Relaxed surfaces of NbFeSb (F-43m)

Miller indices refer to the conventional cell with roughly a = 5.9 Å. A slab's termination, or an adsorbate's site, needn't be the most stable one. Unless it was free, the lattice is the bulk crystal's, which may come from another functional.

A (111) slab (5 Fe, 5 Nb and 5 Sb atoms), relaxed in r2SCAN with the first 7 atoms held:
15
Lattice="4.1895 0 0 -2.0947 3.6282 0 0 0 30.173" pbc="T T F"
Fe 0 0 11.666
Nb 0 2.419 12.521
Sb 0 0 14.231
Fe 0 2.419 15.087
Nb 2.095 1.209 15.942
Sb 0 2.419 17.652
Fe 2.095 1.209 18.507
Sb 0 2.419 7.461
Fe 2.095 1.209 8.269
Nb 0 0 9.086
Sb 2.095 1.209 10.814
Nb 0 0 19.348
Sb 2.095 1.209 21.097
Fe 0 0 21.913
Nb 0 2.419 22.687

A (110) slab (7 Fe, 7 Nb and 7 Sb atoms), relaxed in r2SCAN:
21
Lattice="4.1895 0 0 0 5.9248 0 0 0 27.3484" pbc="T T F"
Sb 0 3.039 7.211
Nb 0 0.012 7.52
Fe 2.095 1.457 7.56
Nb 2.095 2.906 9.408
Fe 0 4.479 9.445
Sb 2.095 5.882 9.546
Nb 0 0.007 11.6
Fe 2.095 1.473 11.596
Sb 0 2.968 11.554
Nb 2.095 2.959 13.674
Fe 0 4.444 13.674
Sb 2.095 5.917 13.674
Nb 0 0.007 15.749
Fe 2.095 1.473 15.752
Sb 0 2.968 15.794
Sb 2.095 5.882 17.802
Nb 2.095 2.906 17.94
Fe 0 4.479 17.904
Nb 0 0.012 19.828
Fe 2.095 1.457 19.788
Sb 0 3.039 20.137

A (331) slab (10 Fe, 10 Nb and 10 Sb atoms), relaxed in r2SCAN with the first 12 atoms held:
30
Lattice="4.1895 0 0 2.0947 9.1307 0 0 0 27.6928" pbc="T T F"
Sb 4.189 3.845 11.468
Fe 2.095 2.403 11.808
Nb 4.189 0.961 12.147
Sb 2.095 7.208 12.827
Fe 4.189 5.767 13.167
Nb 2.095 4.325 13.507
Sb 2.095 1.442 14.186
Fe 0 0 14.526
Nb 4.189 7.689 14.866
Sb 4.189 4.806 15.545
Fe 2.095 3.364 15.885
Nb 4.189 1.922 16.225
Sb 4.189 2.763 7.437
Fe 2.095 1.41 7.888
Nb 2.095 9.067 8.209
Sb 2.095 6.229 8.622
Fe 4.189 4.774 9.088
Nb 2.095 3.353 9.388
Sb 2.095 0.466 10.169
Fe 2.095 8.182 10.416
Nb 4.189 6.689 10.734
Sb 2.095 8.153 16.916
Fe 4.189 6.764 17.285
Nb 2.095 5.256 17.648
Sb 2.095 2.32 18.223
Fe 4.189 0.964 18.588
Nb 4.189 8.603 18.919
Fe 2.095 4.205 19.813
Sb 4.189 5.82 19.776
Nb 4.189 2.845 20.135

A (100) slab (10 Fe, 10 Nb and 10 Sb atoms), relaxed in r2SCAN:
30
Lattice="5.9248 0 0 0 5.9248 0 0 0 29.5919" pbc="T T F"
Fe 1.481 4.444 7.75
Sb 3.103 0.141 8.738
Sb 5.784 2.822 8.738
Nb 2.843 3.082 8.98
Nb 0.12 5.806 8.98
Fe 1.481 1.481 10.371
Fe 4.444 4.444 10.372
Nb 0.002 2.964 11.793
Nb 2.961 5.923 11.793
Sb 5.921 0.004 11.868
Sb 2.966 2.959 11.868
Fe 4.444 1.481 13.305
Fe 1.481 4.444 13.32
Nb 0.004 0 14.796
Sb 2.966 0 14.796
Nb 2.958 2.962 14.796
Sb 5.921 2.962 14.796
Fe 1.481 1.481 16.272
Fe 4.444 4.444 16.287
Sb 2.966 2.966 17.724
Sb 5.921 5.921 17.724
Nb 2.961 0.002 17.799
Nb 0.002 2.96 17.799
Fe 4.444 1.481 19.22
Fe 1.481 4.444 19.221
Nb 0.12 0.119 20.612
Nb 2.843 2.843 20.612
Sb 5.784 3.103 20.854
Sb 3.103 5.784 20.854
Fe 1.481 1.481 21.842
